Relaxed structures from a DFT study of an O vacancy holding one H in amorphous InGaZnO4 (cooled at 3 K/ps)

They can include metastable forms and reference structures, such as a clean host or a free molecule. Learned potentials proposed many of the starting structures, and made any amorphous part.

A periodic cell (Ga24HIn24O95Zn24, charge +1), relaxed in r2SCAN:
168
Lattice="12.899 0 0 0 12.899 0 0 0 12.899" pbc="T T T"
O 11.26 3.426 0.034
O 5.212 3.776 0.233
O 7.882 4.566 0.184
O 5.453 6.605 0.215
O 1.757 2.935 0.266
O 8.06 8.173 0.492
O 10.997 8.615 0.549
O 2.277 7.794 0.574
O 8.619 10.995 0.745
Zn 2.025 1.014 0.835
O 0.253 5.266 0.8
Ga 9.628 7.382 0.889
Ga 6.291 5.104 0.975
Ga 5.181 1.026 1.126
O 6.878 1.661 1.141
Zn 3.574 3.402 1.177
In 4.389 8.363 1.214
In 8.464 0.223 1.331
Zn 1.412 9.528 1.3
In 9.805 4.352 1.367
Zn 10.326 10.214 1.389
O 5.207 12.083 1.447
In 12.883 3.288 1.457
O 3.188 10.154 1.52
Ga 11.606 0.206 1.698
In 1.839 6.14 1.782
O 3.578 1.534 1.856
Zn 7.563 9.552 1.89
O 0.334 1.16 2.026
O 10.193 1.282 2.135
O 2.964 4.576 2.502
O 9.631 6.383 2.453
Ga 3.798 11.521 2.531
O 11.243 11.491 2.477
O 5.85 9.004 2.616
O 11.462 3.998 2.828
O 6.217 5.362 2.768
O 8.659 3.66 2.945
O 3.475 7.22 2.909
H 0.67 9.775 2.857
O 9.255 9.435 2.981
O 8.074 12.25 3.191
O 0.739 6.862 3.402
O 2.365 12.245 3.458
Zn 12.059 5.637 3.65
Ga 1.136 0.701 3.713
O 5.58 1.509 3.704
Zn 10.135 2.42 3.732
Zn 7.177 2.593 3.818
In 4.37 5.497 3.769
In 8.049 5.509 3.772
Zn 9.997 8.022 4.019
In 9.733 11.276 4.035
Zn 6.347 12.589 4
O 2 2.237 4.109
O 4.805 11.306 4.106
Ga 5.11 9.416 4.24
Ga 3.889 1.979 4.337
Ga 2.233 7.64 4.339
O 12.693 12.626 4.52
In 0.23 10.461 4.555
O 3.401 9.017 4.84
O 8.647 1.941 4.996
O 4.03 3.731 5.032
O 11.245 6.873 5.003
O 8.45 7.077 5.033
O 11.117 9.905 5.009
O 11.431 2.15 5.229
O 7.213 4.139 5.191
Zn 1.889 3.78 5.373
O 0.082 4.634 5.408
Zn 3.266 11.95 5.4
O 2.317 6.139 5.589
O 5.186 6.282 5.554
O 0.958 8.568 5.635
O 6.328 9.223 5.569
O 7.026 12.391 5.817
O 10.001 12.464 5.826
Ga 11.643 0.442 5.864
O 3.637 0.89 5.856
Zn 6.731 7.405 6.023
Zn 5.604 4.252 6.088
In 0.18 6.675 6.09
O 1.497 11.176 6.12
Ga 8.442 0.553 6.165
Ga 11.682 3.64 6.218
Zn 9.765 6.537 6.38
Zn 8.444 3.412 6.496
O 10.101 4.605 6.484
In 2.602 9.421 6.813
Zn 10.987 9.489 6.837
In 6.238 10.835 6.853
O 4.123 10.947 6.931
O 1.848 2.961 7.206
In 3.711 6.059 7.157
O 12.497 0.52 7.47
Ga 3.046 1.577 7.46
O 7.918 1.632 7.602
O 7.478 6.946 7.753
O 10.284 7.918 7.777
O 5.28 4.761 7.87
O 3.522 7.926 7.922
O 11.909 3.427 8.076
O 12.87 6.258 8.101
O 11.845 10.615 8.055
In 0.771 11.82 8.052
O 7.768 10.211 8.151
O 4.575 2.136 8.356
Zn 6.188 1.087 8.534
O 8.392 4.155 8.459
Zn 10.36 4.63 8.548
In 0.924 4.363 8.577
O 2.643 0.169 8.682
O 5.755 12.122 8.675
O 2.903 5.024 8.841
In 8.5 8.335 8.848
O 2.182 10.39 8.772
Ga 3.947 11.372 8.797
Zn 11.751 1.592 8.862
In 6.771 5.533 9.136
Ga 8.512 2.512 9.317
Ga 4.278 3.741 9.253
Zn 11.664 7.267 9.263
O 5.072 9.802 9.345
O 9.937 1.361 9.613
Ga 4.178 8.236 9.612
Ga 6.726 10.636 9.658
Ga 11.275 10.706 9.789
O 10.706 5.661 10.129
O 7.143 1.616 10.213
O 5.306 6.962 10.277
O 0.058 11.569 10.268
O 11.354 8.918 10.369
O 3.069 2.823 10.517
O 5.7 4.178 10.454
O 12.468 1.601 10.65
O 0.494 4.295 10.619
O 7.981 6.5 10.602
O 7.769 9.195 10.585
O 9.806 11.406 10.555
Zn 8.512 0.051 10.652
O 2.722 8.446 10.749
In 3.274 0.786 10.779
O 3.643 11.551 10.769
In 1.859 10.395 10.9
O 9.023 3.472 11.017
O 7.025 11.652 11.179
Ga 9.115 5.283 11.3
Ga 0.022 0.068 11.513
O 0.145 7.134 11.483
Ga 1.965 3.838 11.564
Zn 4.714 5.427 11.606
In 10.586 1.887 11.671
Ga 1.98 7.129 11.759
In 6.678 7.842 11.804
Zn 8.636 10.467 11.823
In 12.061 5.268 11.864
O 2.793 5.48 11.943
Ga 12.151 8.677 12.021
O 1.753 0.043 12.127
In 7.036 2.665 12.092
O 4.865 0.736 12.163
O 8.8 1.05 12.338
In 5.22 11.445 12.278
O 5.373 9.383 12.53
O 0.561 9.899 12.49
O 10.181 5.935 12.721
O 11.597 0.127 12.768

A periodic cell (Ga24HIn24O95Zn24, charge +1), relaxed in HSE06:
168
Lattice="12.899 0 0 0 12.899 0 0 0 12.899" pbc="T T T"
O 11.255 3.436 0.036
O 5.241 3.766 0.221
O 7.902 4.538 0.224
O 5.481 6.597 0.224
O 1.748 2.956 0.263
O 8.075 8.207 0.455
O 10.995 8.619 0.542
O 2.305 7.772 0.571
O 8.631 11.005 0.737
Zn 2.011 1.041 0.829
O 0.266 5.271 0.801
Ga 9.623 7.389 0.867
Ga 5.166 0.989 1.037
Ga 6.301 5.088 0.978
O 6.865 1.604 1.102
Zn 3.592 3.398 1.169
In 4.408 8.352 1.228
In 8.472 0.211 1.333
Zn 1.436 9.515 1.286
In 12.876 3.3 1.438
In 9.813 4.368 1.383
Zn 10.33 10.221 1.393
O 5.176 12.059 1.398
O 3.2 10.111 1.578
Ga 11.608 0.219 1.704
O 3.601 1.53 1.797
In 1.853 6.138 1.784
Zn 7.576 9.556 1.889
O 0.33 1.183 2.032
O 10.187 1.272 2.148
O 9.593 6.403 2.438
O 2.998 4.595 2.477
Ga 3.808 11.516 2.526
O 11.243 11.506 2.477
O 5.863 8.999 2.622
O 11.473 4.018 2.81
O 6.22 5.346 2.771
O 3.488 7.217 2.919
H 0.67 9.793 2.885
O 8.674 3.671 2.962
O 9.265 9.448 2.988
O 8.086 12.25 3.192
O 0.764 6.865 3.394
O 2.389 12.266 3.444
Ga 1.155 0.707 3.703
Zn 10.127 2.415 3.74
Zn 12.096 5.634 3.659
O 5.587 1.524 3.752
In 4.377 5.498 3.765
In 8.038 5.503 3.774
Zn 7.18 2.61 3.863
Zn 9.975 7.99 3.986
In 9.745 11.285 4.031
Zn 6.359 12.602 4.009
O 2.03 2.234 4.104
O 4.818 11.309 4.096
Ga 5.114 9.421 4.237
Ga 2.246 7.642 4.343
Ga 3.907 1.987 4.383
O 12.718 12.641 4.524
In 0.227 10.463 4.563
O 3.407 9.021 4.841
O 8.649 1.952 5.028
O 4.027 3.746 5.041
O 11.264 6.884 4.994
O 8.449 7.059 5.032
O 11.127 9.942 5.021
O 11.43 2.165 5.239
O 7.22 4.156 5.214
Zn 1.884 3.758 5.388
O 0.084 4.64 5.415
Zn 3.264 11.949 5.391
O 5.174 6.288 5.543
O 2.313 6.156 5.602
O 0.966 8.565 5.639
O 6.315 9.231 5.578
O 7.041 12.385 5.824
O 10.006 12.484 5.809
Ga 11.652 0.452 5.854
O 3.619 0.887 5.875
Zn 6.725 7.408 6.021
Zn 5.599 4.276 6.091
In 0.194 6.68 6.091
O 1.493 11.168 6.115
Ga 8.445 0.555 6.181
Ga 11.685 3.65 6.227
Zn 9.794 6.544 6.36
Zn 8.448 3.419 6.519
O 10.111 4.616 6.506
In 2.607 9.42 6.803
Zn 10.974 9.513 6.842
In 6.221 10.85 6.845
O 4.117 10.948 6.931
O 1.83 2.949 7.219
In 3.707 6.072 7.154
O 12.488 0.502 7.469
Ga 3.038 1.578 7.477
O 7.917 1.619 7.624
O 7.437 6.954 7.771
O 10.256 7.936 7.775
O 5.267 4.791 7.868
O 3.52 7.932 7.918
In 0.757 11.807 8.036
O 11.914 3.424 8.079
O 12.849 6.252 8.086
O 7.742 10.227 8.139
O 11.837 10.62 8.071
O 4.573 2.154 8.34
O 8.393 4.147 8.479
Zn 6.176 1.093 8.571
In 0.914 4.369 8.58
Zn 10.363 4.617 8.562
O 2.642 0.164 8.689
O 2.161 10.389 8.748
O 5.734 12.122 8.68
O 2.885 5.018 8.81
In 8.463 8.358 8.805
Ga 3.931 11.37 8.796
Zn 11.749 1.586 8.861
In 6.757 5.533 9.146
Ga 4.263 3.749 9.242
Ga 8.506 2.503 9.33
Zn 11.645 7.27 9.255
O 5.053 9.809 9.351
O 9.937 1.369 9.629
Ga 4.17 8.236 9.609
Ga 6.708 10.636 9.648
Ga 11.278 10.701 9.804
O 10.71 5.661 10.139
O 7.148 1.623 10.245
O 5.299 6.978 10.286
O 0.056 11.565 10.276
O 5.672 4.196 10.429
O 11.387 8.918 10.373
O 3.052 2.809 10.501
O 0.49 4.3 10.619
O 7.954 6.464 10.63
O 7.751 9.175 10.554
O 9.802 11.385 10.561
Zn 8.521 0.043 10.679
O 12.456 1.592 10.651
O 2.697 8.429 10.723
In 3.241 0.772 10.769
O 3.596 11.526 10.764
In 1.836 10.364 10.864
O 9.027 3.473 11.032
O 7.015 11.63 11.175
Ga 9.131 5.283 11.296
Ga 0.02 0.066 11.513
O 0.151 7.125 11.508
Ga 1.966 3.834 11.551
Zn 4.724 5.427 11.614
In 10.598 1.893 11.674
Ga 1.987 7.119 11.76
In 6.672 7.838 11.795
Zn 8.616 10.44 11.816
In 12.07 5.272 11.873
O 2.797 5.472 11.916
Ga 12.161 8.667 12.027
O 1.743 0.071 12.123
O 4.842 0.679 12.103
In 7.107 2.663 12.124
In 5.192 11.41 12.24
O 8.83 1.053 12.352
O 5.358 9.363 12.527
O 0.58 9.88 12.481
O 10.183 5.933 12.724
O 11.61 0.143 12.777

A periodic cell (Ga24HIn24O95Zn24, net moment 1 μB), relaxed in r2SCAN:
168
Lattice="12.899 0 0 0 12.899 0 0 0 12.899" pbc="T T T"
O 7.784 4.332 0.005
O 10.091 5.703 0.025
O 5.512 6.596 0.189
O 1.707 2.949 0.281
O 5.083 3.828 0.267
O 10.975 8.532 0.485
O 2.207 7.76 0.632
O 8.101 8.066 0.602
O 7.847 11.079 0.579
O 0.132 5.364 0.928
Ga 6.274 5.06 0.976
Ga 9.677 7.257 0.982
Zn 2.013 0.953 1.06
O 6.894 1.706 1.108
In 4.442 8.369 1.146
In 8.407 0.183 1.2
Zn 3.409 3.611 1.186
In 9.659 3.757 1.225
Zn 1.296 9.591 1.292
O 3.151 10.077 1.427
Ga 11.435 0.423 1.532
Ga 5.204 1.139 1.465
In 12.877 3.382 1.532
O 5.061 12.177 1.504
Zn 7.594 9.581 1.835
O 10.017 1.573 1.928
Zn 11.061 9.934 1.856
O 3.573 1.814 1.999
In 1.634 6.289 1.977
O 0.112 1.297 2.062
O 10.587 11.822 2.122
Ga 3.639 11.467 2.453
O 2.767 4.705 2.587
O 5.862 9.101 2.624
O 12.818 9.884 2.578
O 9.649 6.488 2.676
O 2.148 12.505 2.717
O 11.256 3.896 2.802
O 6.1 5.388 2.756
O 3.618 7.351 2.848
O 8.479 3.69 2.889
O 9.38 9.543 3.068
O 7.865 12.347 3.089
O 5.535 1.396 3.551
Ga 0.975 0.703 3.666
O 0.968 7.228 3.716
H 2.024 9.852 3.722
Zn 10.107 2.432 3.762
Zn 7.122 2.513 3.767
In 7.91 5.467 3.812
Zn 11.231 5.48 3.829
In 4.212 5.565 3.885
Ga 2.432 8.306 3.917
In 9.502 11.466 3.912
Zn 6.181 12.482 3.978
Ga 3.769 1.974 4.114
O 1.85 2.209 4.131
Zn 9.764 7.967 4.061
O 4.551 11.235 4.099
Ga 5.17 9.378 4.292
O 12.618 12.514 4.455
In 0.27 10.384 4.577
O 8.619 1.852 4.899
O 4.089 3.632 4.891
O 11.244 7.019 5.012
O 8.393 6.98 5.131
O 7.113 4.007 5.162
O 12.846 4.583 5.244
O 3.667 8.679 5.209
O 11.394 2.063 5.254
Zn 1.835 3.776 5.374
O 6.476 9.244 5.54
O 5.236 6.215 5.614
Zn 3.383 11.943 5.594
O 3.611 0.913 5.741
O 2.394 5.73 5.657
O 6.991 12.333 5.748
Ga 11.62 0.345 5.84
In 0.407 6.598 5.764
O 9.952 12.38 5.766
O 10.015 4.566 5.918
Ga 8.392 0.524 6.12
Zn 5.523 4.135 6.106
Zn 6.718 7.396 6.118
O 1.621 11.195 6.096
Ga 11.6 3.634 6.176
O 0.609 8.705 6.175
Zn 8.454 3.423 6.41
Zn 9.847 6.462 6.418
In 2.589 9.365 6.944
In 6.303 10.791 6.893
O 4.188 10.85 6.996
Zn 11.786 9.028 7.075
O 1.779 2.907 7.208
In 3.727 6.031 7.2
O 12.533 0.478 7.399
Ga 3.042 1.573 7.4
O 7.891 1.626 7.529
O 10.411 7.815 7.771
O 5.334 4.739 7.901
O 0.072 6.232 7.911
O 7.492 7.042 7.862
O 11.77 3.479 8.042
O 3.479 7.854 8.047
O 11.922 10.653 8.021
In 0.865 11.846 8.068
O 4.591 2.158 8.248
O 7.852 10.225 8.173
O 8.486 4.163 8.343
Zn 6.179 1.081 8.504
In 0.917 4.387 8.533
O 2.713 0.148 8.639
O 5.796 12.114 8.629
Zn 11.758 1.577 8.735
In 8.691 8.393 8.839
O 2.26 10.393 8.846
O 2.923 4.954 8.874
Ga 4.016 11.378 8.853
Zn 10.377 4.492 9.001
In 6.814 5.538 9.144
Ga 8.538 2.494 9.219
Ga 4.287 3.703 9.248
Zn 11.847 7.149 9.236
O 5.126 9.771 9.363
O 9.923 1.262 9.476
Ga 4.221 8.214 9.685
Ga 6.778 10.573 9.662
Ga 11.39 10.709 9.784
O 7.151 1.703 10.145
O 0.168 11.608 10.246
O 10.793 5.847 10.257
O 5.36 6.929 10.298
O 11.454 8.9 10.27
O 12.539 1.59 10.486
O 3.109 2.764 10.542
O 5.689 4.124 10.486
Zn 8.62 0.044 10.574
O 0.471 4.298 10.601
O 7.875 9.172 10.606
O 9.93 11.363 10.625
O 9.46 3.551 10.717
O 7.983 6.391 10.69
O 3.785 11.585 10.845
In 3.372 0.76 10.916
O 2.811 8.433 10.872
In 1.98 10.406 10.978
O 7.098 11.746 11.011
Ga 0.144 0.131 11.458
In 10.67 1.86 11.52
Ga 1.943 3.79 11.53
Ga 8.987 5.156 11.509
O 0.168 7.094 11.476
Zn 4.699 5.455 11.592
Ga 1.984 7.097 11.823
In 6.776 7.826 11.828
In 12.027 5.26 11.923
O 2.783 5.435 11.919
Zn 8.695 10.522 11.859
In 6.52 2.526 12.002
Ga 12.155 8.645 11.963
O 1.815 0.111 12.218
O 8.884 1.04 12.246
O 5.013 0.894 12.261
O 0.548 9.89 12.402
In 5.58 11.493 12.45
O 5.46 9.392 12.502
O 11.667 0.212 12.647
O 11.361 3.334 12.874

A periodic cell (Ga24HIn24O95Zn24, net moment 1 μB), relaxed in HSE06:
168
Lattice="12.899 0 0 0 12.899 0 0 0 12.899" pbc="T T T"
O 10.091 5.696 0.02
O 7.797 4.329 0.076
O 5.51 6.61 0.195
O 1.72 2.966 0.291
O 5.086 3.849 0.262
O 10.945 8.543 0.483
O 2.231 7.754 0.634
O 8.073 8.002 0.619
O 8.326 10.993 0.694
O 0.144 5.353 0.919
Zn 2.05 0.982 1.029
O 6.838 1.611 0.951
Ga 6.285 5.075 0.973
Ga 9.675 7.243 0.977
In 8.41 0.156 1.148
Zn 3.416 3.62 1.19
In 9.65 3.728 1.24
In 4.478 8.398 1.162
Zn 1.307 9.587 1.273
O 3.163 10.072 1.438
O 5.015 12.197 1.412
In 12.857 3.384 1.502
Ga 11.444 0.432 1.553
Ga 5.254 1.122 1.631
Zn 7.638 9.57 1.815
O 10 1.555 1.931
Zn 11.056 9.948 1.877
O 3.617 1.841 2.026
In 1.638 6.29 1.963
O 0.118 1.331 2.06
O 10.765 11.84 2.306
Ga 3.647 11.476 2.435
O 2.811 4.751 2.571
O 5.9 9.133 2.629
O 12.835 9.825 2.573
O 9.655 6.49 2.68
O 2.179 12.547 2.679
O 11.251 3.894 2.788
O 6.126 5.391 2.756
O 8.486 3.672 2.915
O 3.656 7.385 2.852
O 9.415 9.568 3.146
O 7.862 12.409 3.07
Ga 1 0.727 3.638
O 5.574 1.393 3.573
O 1.005 7.203 3.708
H 2.024 9.871 3.713
Zn 10.106 2.427 3.773
In 7.929 5.465 3.807
Zn 11.259 5.485 3.809
Zn 7.149 2.531 3.864
In 4.236 5.59 3.869
Ga 2.436 8.319 3.899
In 9.478 11.505 3.901
Zn 6.217 12.467 4.035
Ga 3.77 2.002 4.129
O 1.869 2.225 4.136
Zn 9.774 7.963 4.072
O 4.572 11.262 4.076
Ga 5.187 9.393 4.288
O 12.702 12.545 4.491
In 0.245 10.389 4.556
O 4.137 3.651 4.867
O 8.636 1.858 4.962
O 11.264 7.013 5.009
O 8.394 6.968 5.13
O 7.142 4.039 5.198
O 12.833 4.589 5.243
O 3.673 8.716 5.183
O 11.394 2.075 5.266
Zn 1.816 3.786 5.38
O 5.225 6.232 5.611
O 6.463 9.259 5.564
Zn 3.386 11.941 5.587
O 3.619 0.918 5.734
O 2.395 5.718 5.661
O 9.972 12.39 5.746
Ga 11.642 0.356 5.826
In 0.423 6.594 5.761
O 7.044 12.302 5.778
O 10.021 4.567 5.978
Zn 5.533 4.184 6.106
Zn 6.725 7.4 6.121
O 1.636 11.18 6.08
Ga 8.422 0.519 6.168
Ga 11.603 3.64 6.195
O 0.653 8.675 6.168
Zn 9.87 6.47 6.406
Zn 8.462 3.43 6.458
In 2.594 9.361 6.912
In 6.303 10.793 6.926
Zn 11.773 9.069 6.962
O 4.203 10.86 7.001
O 1.779 2.92 7.213
In 3.716 6.045 7.19
O 12.518 0.469 7.407
Ga 3.037 1.587 7.385
O 7.886 1.601 7.567
O 10.401 7.86 7.744
O 5.318 4.763 7.909
O 0.067 6.222 7.892
O 7.473 7.052 7.887
O 3.518 7.875 8.015
O 11.934 10.642 7.996
In 0.849 11.829 8.02
O 11.776 3.477 8.056
O 7.827 10.242 8.209
O 4.573 2.162 8.255
O 8.46 4.146 8.386
Zn 6.162 1.079 8.537
In 0.904 4.4 8.545
O 2.691 0.158 8.624
Zn 11.753 1.574 8.747
O 5.781 12.103 8.687
O 2.901 4.98 8.845
In 8.684 8.418 8.8
O 2.24 10.387 8.795
Ga 4.007 11.343 8.851
Zn 10.366 4.478 9.034
Ga 4.246 3.722 9.229
In 6.801 5.54 9.157
Zn 11.826 7.16 9.196
Ga 8.53 2.484 9.262
O 5.118 9.77 9.404
O 9.92 1.272 9.49
Ga 4.211 8.203 9.675
Ga 6.779 10.559 9.72
Ga 11.385 10.696 9.744
O 7.149 1.683 10.175
O 10.811 5.866 10.234
O 0.153 11.596 10.23
O 5.35 6.94 10.311
O 11.485 8.906 10.266
O 12.523 1.558 10.505
O 3.042 2.794 10.492
O 5.637 4.113 10.48
O 9.892 11.33 10.524
Zn 8.606 0.01 10.599
O 0.449 4.3 10.608
O 7.892 9.132 10.598
O 9.468 3.553 10.741
O 7.926 6.329 10.74
In 3.233 0.769 10.771
O 2.77 8.403 10.826
O 3.654 11.545 10.809
In 1.895 10.336 10.895
O 7.076 11.674 11.131
Ga 0.116 0.095 11.473
In 10.676 1.85 11.525
Ga 1.923 3.804 11.535
O 0.157 7.09 11.527
Ga 8.923 5.109 11.573
Zn 4.689 5.475 11.6
Ga 1.97 7.095 11.835
In 6.769 7.835 11.835
In 6.312 2.478 11.94
In 11.999 5.269 11.911
O 2.772 5.439 11.906
Zn 8.76 10.467 11.854
O 4.89 0.848 12.029
Ga 12.133 8.638 11.971
O 1.794 0.158 12.191
O 8.953 0.982 12.239
In 5.309 11.558 12.288
O 0.543 9.872 12.386
O 5.482 9.447 12.527
O 11.666 0.179 12.677
O 11.343 3.33 12.876

A periodic cell (Ga24HIn24O95Zn24, charge -1), relaxed in r2SCAN:
168
Lattice="12.899 0 0 0 12.899 0 0 0 12.899" pbc="T T T"
O 11.26 3.44 0.066
O 5.473 6.623 0.219
O 1.768 2.923 0.334
O 5.173 3.83 0.29
O 7.823 4.562 0.279
O 10.839 8.674 0.339
O 2.448 7.672 0.43
O 7.993 8.151 0.569
O 8.638 10.98 0.759
O 0.188 5.334 0.885
Ga 9.592 7.386 0.889
Zn 2.052 0.942 1.096
O 6.893 1.645 1.127
Ga 6.245 5.139 1.085
Zn 1.357 9.33 1.15
Ga 5.175 1.083 1.22
Zn 3.506 3.585 1.242
In 4.413 8.359 1.178
In 8.433 0.179 1.365
In 9.746 4.37 1.379
Zn 10.374 10.207 1.399
In 12.885 3.342 1.502
O 3.08 10.07 1.514
O 5.124 12.113 1.489
Ga 11.569 0.222 1.737
H 0.203 8.486 1.781
In 1.677 6.349 1.877
O 3.674 1.774 2.021
Zn 7.562 9.57 1.957
O 0.178 1.297 2.108
O 10.112 1.226 2.201
O 9.598 6.368 2.44
O 2.843 4.781 2.525
Ga 3.665 11.49 2.465
O 11.279 11.477 2.503
O 5.793 9.095 2.648
O 2.167 12.514 2.743
O 11.383 3.982 2.84
O 6.072 5.497 2.86
O 3.343 7.484 2.89
O 8.6 3.693 2.976
O 9.298 9.397 2.966
O 8.031 12.1 3.205
Ga 1.063 0.759 3.73
O 5.661 1.431 3.696
Zn 10.109 2.441 3.749
O 0.792 6.912 3.726
In 7.963 5.566 3.783
Zn 11.909 5.567 3.761
Ga 1.952 8.473 3.84
Zn 7.164 2.612 3.874
In 4.096 5.72 3.93
Zn 6.307 12.508 4.007
O 1.971 2.257 4.129
Zn 10.081 8.089 4.111
In 9.764 11.219 4.075
O 4.58 11.307 4.105
Ga 3.903 1.987 4.154
Ga 5.01 9.407 4.286
In 0.294 10.444 4.49
O 12.729 12.604 4.573
O 4.14 3.693 4.879
O 8.636 1.937 5.018
O 11.292 6.88 5.033
O 3.361 8.908 5.018
O 11.158 9.871 5.012
O 8.485 7.09 5.071
O 11.413 2.113 5.24
O 7.254 4.17 5.241
O 0.045 4.568 5.332
Zn 1.948 3.78 5.41
O 6.323 9.255 5.534
O 5.216 6.317 5.606
Zn 3.363 11.938 5.596
O 2.432 5.745 5.71
O 3.646 0.91 5.766
O 6.98 12.396 5.841
O 9.981 12.461 5.823
Ga 11.633 0.41 5.895
Zn 5.58 4.261 6.029
In 0.447 6.595 5.964
Zn 6.766 7.44 6.051
O 1.601 11.227 6.138
Ga 8.423 0.544 6.168
Ga 11.715 3.593 6.238
Zn 9.854 6.518 6.372
O 0.605 8.619 6.389
Zn 8.463 3.414 6.532
O 10.132 4.571 6.501
Zn 11.589 9.223 6.822
In 2.526 9.368 6.922
In 6.29 10.802 6.899
O 4.19 10.864 7.013
O 1.884 2.914 7.231
In 3.769 6.032 7.242
Ga 3.114 1.562 7.425
O 12.509 0.545 7.483
O 7.957 1.621 7.633
O 7.468 7.03 7.811
O 10.389 7.851 7.781
O 5.354 4.722 7.874
O 3.621 7.918 7.944
O 0.023 6.12 8.027
O 11.891 10.687 8.015
In 0.817 11.858 8.044
O 11.944 3.376 8.091
O 7.814 10.222 8.189
O 4.642 2.135 8.309
O 8.441 4.16 8.505
Zn 10.434 4.623 8.53
Zn 6.23 1.076 8.57
In 0.983 4.317 8.597
O 2.721 0.16 8.671
O 5.804 12.112 8.723
In 8.641 8.37 8.833
O 2.228 10.416 8.798
Ga 3.998 11.375 8.845
Zn 11.782 1.569 8.917
O 2.968 4.975 8.914
In 6.805 5.551 9.144
Zn 11.792 7.209 9.18
Ga 4.338 3.699 9.273
Ga 8.535 2.519 9.364
O 5.117 9.805 9.439
Ga 4.244 8.218 9.635
O 9.961 1.372 9.668
Ga 6.782 10.615 9.708
Ga 11.339 10.715 9.745
O 10.764 5.629 10.13
O 7.169 1.612 10.254
O 5.351 6.936 10.309
O 11.444 8.897 10.263
O 0.105 11.629 10.256
O 3.092 2.76 10.51
O 5.753 4.146 10.48
O 8.017 6.495 10.617
O 7.853 9.179 10.601
O 9.867 11.387 10.554
Zn 8.56 0.044 10.693
O 12.491 1.584 10.708
O 0.508 4.247 10.652
O 2.72 8.383 10.67
O 3.652 11.555 10.816
In 3.249 0.755 10.87
In 1.886 10.346 10.862
O 9.011 3.477 11.086
Ga 9.187 5.292 11.249
O 7.075 11.649 11.217
O 0.174 7.094 11.47
Ga 0.065 0.052 11.584
Ga 1.98 3.744 11.582
In 10.615 1.872 11.728
Zn 4.755 5.383 11.654
Ga 2.031 7.023 11.671
In 6.715 7.843 11.814
Zn 8.72 10.45 11.841
In 12.082 5.253 11.894
O 2.825 5.378 11.859
Ga 12.16 8.653 11.957
In 7.039 2.711 12.124
O 4.85 0.758 12.247
O 1.77 0.109 12.262
In 5.26 11.486 12.313
O 8.839 1.023 12.378
O 0.557 9.904 12.354
O 5.41 9.42 12.531
O 10.171 5.936 12.718
O 11.605 0.103 12.809
